Relaxed structures: Fm-3m BaO(100) on Pm-3m CsBr(110)

10 cells of BaO(100) on 6 of CsBr(110), with [021] along [1-10]; the film is strained by +3.9% and −2.1% in the plane and −0.4% along its normal. The learned potential PET-MAD placed the film on the substrate, for up to three pairs of terminations. DFT then relaxed up to 6 Å on each side of the interface, with the rest of the substrate held and the rest of the film rigid, and the same atoms of each slab alone.

The interface (70 Ba, 36 Br, 36 Cs and 70 O atoms), relaxed in r2SCAN+rVV10:
212
Lattice="0 12.0799 0 -12.8127 0 0 0 0 48" pbc="T T F"
Br -10.678 6.035 6.54
Br -6.407 6.035 6.54
Br -2.136 6.035 6.54
Br -10.678 12.075 6.54
Br -6.407 12.075 6.54
Br -2.136 12.075 6.54
Cs -8.541 3.019 6.553
Cs -4.271 3.019 6.553
Cs 0 3.019 6.553
Cs -8.541 9.059 6.553
Cs -4.271 9.059 6.553
Cs 0 9.059 6.553
Cs -12.802 0.009 9.564
Cs -8.531 0.009 9.564
Cs -4.26 0.009 9.564
Br -10.686 3.018 9.557
Br -6.415 3.018 9.557
Br -2.144 3.018 9.557
Cs -12.802 6.049 9.564
Cs -8.531 6.049 9.564
Cs -4.26 6.049 9.564
Br -10.686 9.058 9.557
Br -6.415 9.058 9.557
Br -2.144 9.058 9.557
Br -10.677 0 12.593
Br -6.406 0 12.593
Br -2.135 0 12.593
Cs -8.542 3.02 12.593
Cs -4.271 3.02 12.593
Cs 0 3.02 12.593
Br -10.677 6.04 12.593
Br -6.406 6.04 12.593
Br -2.135 6.04 12.593
Cs -8.542 9.06 12.593
Cs -4.271 9.06 12.593
Cs 0 9.06 12.593
Cs -8.542 0 15.613
Cs -4.271 0 15.613
Cs 0 0 15.613
Br -10.677 3.02 15.613
Br -6.406 3.02 15.613
Br -2.135 3.02 15.613
Cs -8.542 6.04 15.613
Cs -4.271 6.04 15.613
Cs 0 6.04 15.613
Br -10.677 9.06 15.613
Br -6.406 9.06 15.613
Br -2.135 9.06 15.613
Cs -4.309 9.032 18.603
Cs -12.811 9.059 18.576
Cs -8.543 9.058 18.647
Br -10.717 -0.001 18.668
Br -6.457 0.004 18.651
Br -2.181 0 18.664
Cs -12.805 3.022 18.707
Cs -8.546 3.02 18.652
Cs -4.247 3.059 18.67
Br -10.645 6.038 18.677
Br -6.386 6.042 18.666
Br -2.102 6.048 18.666
Br -2.183 9.057 21.516
Cs -4.455 12.041 21.536
Br -10.685 9.057 21.597
Cs -8.767 0.029 21.695
Br -10.641 3.02 21.741
Br -6.387 3.037 21.682
Br -2.091 3.047 21.741
Cs -8.36 5.995 21.677
Cs -4.135 6.087 21.737
Cs -12.685 6.156 21.662
Br -6.466 9.083 21.722
Cs -0.169 11.937 21.678
Ba -8.515 2.691 24.823
O -9.99 0.306 24.929
Ba -4.736 3.777 24.897
O -3.672 6.318 24.904
Ba -2.208 8.731 24.889
Ba -11.112 9.887 24.908
Ba -12.349 1.571 24.959
O -7.549 5.217 24.989
Ba -6.114 7.542 24.96
Ba -7.203 11.048 25.025
O -0.95 11.261 24.991
Ba -3.372 0.27 25.111
O -6.194 1.44 25.115
Ba -1 5.016 25.058
Ba -9.999 6.309 25.08
O -12.629 7.482 25.055
O -11.407 4.035 25.232
O -8.721 8.751 25.207
O -4.786 10.029 25.181
O -2.419 2.725 25.29
Ba -9.852 0.252 27.61
O -12.418 1.459 27.607
O -8.614 2.677 27.577
O -4.84 3.912 27.615
Ba -7.327 5.079 27.635
Ba -3.532 6.286 27.625
O -6.062 7.499 27.614
O -2.21 8.716 27.625
O -11.199 9.94 27.629
O -7.339 11.136 27.641
O -3.463 0.249 27.674
Ba -6.052 1.469 27.688
Ba -11.125 3.859 27.731
O -1.016 5.125 27.673
O -9.934 6.306 27.66
Ba -12.511 7.505 27.676
Ba -8.625 8.711 27.731
Ba -4.722 9.894 27.726
Ba -0.851 11.118 27.651
Ba -2.178 2.668 27.769
O -9.906 0.263 30.446
Ba -3.5 0.263 30.446
Ba -12.469 1.471 30.446
O -6.063 1.471 30.446
Ba -8.625 2.679 30.446
O -2.219 2.679 30.446
O -11.188 3.887 30.446
Ba -4.781 3.887 30.446
O -7.344 5.095 30.446
Ba -0.938 5.095 30.446
Ba -9.906 6.303 30.446
O -3.5 6.303 30.446
O -12.469 7.511 30.446
Ba -6.063 7.511 30.446
O -8.625 8.719 30.446
Ba -2.219 8.719 30.446
Ba -11.188 9.927 30.446
O -4.781 9.927 30.446
Ba -7.344 11.135 30.446
O -0.938 11.135 30.446
Ba -9.906 0.263 33.194
O -3.5 0.263 33.194
O -12.469 1.471 33.194
Ba -6.063 1.471 33.194
O -8.625 2.679 33.194
Ba -2.219 2.679 33.194
Ba -11.188 3.887 33.194
O -4.781 3.887 33.194
Ba -7.344 5.095 33.194
O -0.938 5.095 33.194
O -9.906 6.303 33.194
Ba -3.5 6.303 33.194
Ba -12.469 7.511 33.194
O -6.063 7.511 33.194
Ba -8.625 8.719 33.194
O -2.219 8.719 33.194
O -11.188 9.927 33.194
Ba -4.781 9.927 33.194
O -7.344 11.135 33.194
Ba -0.938 11.135 33.194
O -9.906 0.263 35.942
Ba -3.5 0.263 35.942
Ba -12.469 1.471 35.942
O -6.063 1.471 35.942
Ba -8.625 2.679 35.942
O -2.219 2.679 35.942
O -11.188 3.887 35.942
Ba -4.781 3.887 35.942
O -7.344 5.095 35.942
Ba -0.938 5.095 35.942
Ba -9.906 6.303 35.942
O -3.5 6.303 35.942
O -12.469 7.511 35.942
Ba -6.063 7.511 35.942
O -8.625 8.719 35.942
Ba -2.219 8.719 35.942
Ba -11.188 9.927 35.942
O -4.781 9.927 35.942
Ba -7.344 11.135 35.942
O -0.938 11.135 35.942
Ba -9.904 0.266 38.706
Ba -6.061 1.474 38.706
Ba -2.217 2.682 38.706
Ba -11.186 3.89 38.706
Ba -7.342 5.098 38.706
Ba -3.498 6.306 38.706
Ba -12.467 7.514 38.706
Ba -8.623 8.722 38.706
Ba -4.779 9.93 38.706
Ba -0.935 11.138 38.706
O -3.517 0.272 38.767
O -12.486 1.48 38.767
O -8.642 2.688 38.767
O -4.798 3.896 38.767
O -0.954 5.104 38.767
O -9.923 6.312 38.767
O -6.079 7.52 38.767
O -2.236 8.728 38.767
O -11.205 9.936 38.767
O -7.361 11.144 38.767
O -9.912 0.254 41.282
O -6.069 1.462 41.282
O -2.225 2.67 41.282
O -11.194 3.878 41.282
O -7.35 5.086 41.282
O -3.506 6.294 41.282
O -12.475 7.502 41.282
O -8.631 8.71 41.282
O -4.787 9.918 41.282
O -0.943 11.126 41.282
Ba -3.503 0.262 41.414
Ba -12.472 1.47 41.414
Ba -8.628 2.678 41.414
Ba -4.785 3.886 41.414
Ba -0.941 5.094 41.414
Ba -9.91 6.302 41.414
Ba -6.066 7.51 41.414
Ba -2.222 8.718 41.414
Ba -11.191 9.926 41.414
Ba -7.347 11.134 41.414

The strained slab of Fm-3m BaO(100) alone (70 Ba and 70 O atoms), relaxed in r2SCAN+rVV10:
140
Lattice="0 12.0799 0 -12.8127 0 0 0 0 30.24" pbc="T T F"
Ba -3.476 0.253 6.916
Ba -12.444 1.461 6.917
Ba -8.601 2.67 6.917
Ba -4.756 3.876 6.915
Ba -0.915 5.085 6.916
Ba -9.883 6.291 6.916
Ba -6.039 7.501 6.917
Ba -2.195 8.709 6.917
Ba -11.164 9.917 6.917
Ba -7.321 11.125 6.916
O -10.029 0.312 7.047
O -6.184 1.52 7.047
O -2.342 2.729 7.046
O -11.31 3.936 7.046
O -7.467 5.144 7.046
O -3.622 6.35 7.046
O -12.591 7.56 7.047
O -8.747 8.769 7.047
O -4.904 9.976 7.046
O -1.061 11.184 7.046
O -3.507 0.264 9.546
O -12.477 1.472 9.545
O -8.633 2.68 9.545
O -4.79 3.888 9.547
O -0.945 5.095 9.546
O -9.913 6.303 9.545
O -6.07 7.512 9.545
O -2.226 8.719 9.545
O -11.195 9.927 9.546
O -7.351 11.136 9.545
Ba -9.889 0.252 9.619
Ba -6.046 1.459 9.62
Ba -2.201 2.668 9.62
Ba -11.172 3.877 9.62
Ba -7.327 5.083 9.62
Ba -3.484 6.291 9.62
Ba -12.452 7.499 9.619
Ba -8.609 8.708 9.619
Ba -4.765 9.916 9.619
Ba -0.923 11.125 9.62
O -9.904 0.261 12.379
Ba -3.498 0.261 12.379
Ba -12.467 1.469 12.379
O -6.061 1.469 12.379
Ba -8.623 2.677 12.379
O -2.217 2.677 12.379
O -11.186 3.885 12.379
Ba -4.779 3.885 12.379
O -7.342 5.093 12.379
Ba -0.935 5.093 12.379
Ba -9.904 6.301 12.379
O -3.498 6.301 12.379
O -12.467 7.509 12.379
Ba -6.061 7.509 12.379
O -8.623 8.717 12.379
Ba -2.217 8.717 12.379
Ba -11.186 9.925 12.379
O -4.779 9.925 12.379
Ba -7.342 11.133 12.379
O -0.935 11.133 12.379
Ba -9.904 0.261 15.127
O -3.498 0.261 15.127
O -12.467 1.469 15.127
Ba -6.061 1.469 15.127
O -8.623 2.677 15.127
Ba -2.217 2.677 15.127
Ba -11.186 3.885 15.127
O -4.779 3.885 15.127
Ba -7.342 5.093 15.127
O -0.935 5.093 15.127
O -9.904 6.301 15.127
Ba -3.498 6.301 15.127
Ba -12.467 7.509 15.127
O -6.061 7.509 15.127
Ba -8.623 8.717 15.127
O -2.217 8.717 15.127
O -11.186 9.925 15.127
Ba -4.779 9.925 15.127
O -7.342 11.133 15.127
Ba -0.935 11.133 15.127
O -9.904 0.261 17.875
Ba -3.498 0.261 17.875
Ba -12.467 1.469 17.875
O -6.061 1.469 17.875
Ba -8.623 2.677 17.875
O -2.217 2.677 17.875
O -11.186 3.885 17.875
Ba -4.779 3.885 17.875
O -7.342 5.093 17.875
Ba -0.935 5.093 17.875
Ba -9.904 6.301 17.875
O -3.498 6.301 17.875
O -12.467 7.509 17.875
Ba -6.061 7.509 17.875
O -8.623 8.717 17.875
Ba -2.217 8.717 17.875
Ba -11.186 9.925 17.875
O -4.779 9.925 17.875
Ba -7.342 11.133 17.875
O -0.935 11.133 17.875
Ba -9.902 0.264 20.639
Ba -6.058 1.472 20.639
Ba -2.215 2.68 20.639
Ba -11.184 3.888 20.639
Ba -7.34 5.096 20.639
Ba -3.496 6.304 20.639
Ba -12.465 7.512 20.639
Ba -8.621 8.72 20.639
Ba -4.777 9.928 20.639
Ba -0.933 11.136 20.639
O -3.515 0.27 20.7
O -12.484 1.478 20.7
O -8.64 2.686 20.7
O -4.796 3.894 20.7
O -0.952 5.102 20.7
O -9.921 6.31 20.7
O -6.077 7.517 20.7
O -2.234 8.726 20.7
O -11.203 9.934 20.7
O -7.359 11.142 20.7
O -9.91 0.252 23.215
O -6.066 1.46 23.215
O -2.223 2.668 23.215
O -11.191 3.876 23.215
O -7.348 5.084 23.215
O -3.504 6.292 23.215
O -12.473 7.5 23.215
O -8.629 8.708 23.215
O -4.785 9.916 23.215
O -0.941 11.124 23.215
Ba -3.501 0.259 23.347
Ba -12.47 1.467 23.347
Ba -8.626 2.675 23.347
Ba -4.782 3.883 23.347
Ba -0.939 5.091 23.347
Ba -9.908 6.299 23.347
Ba -6.064 7.507 23.347
Ba -2.22 8.715 23.347
Ba -11.189 9.923 23.347
Ba -7.345 11.131 23.347
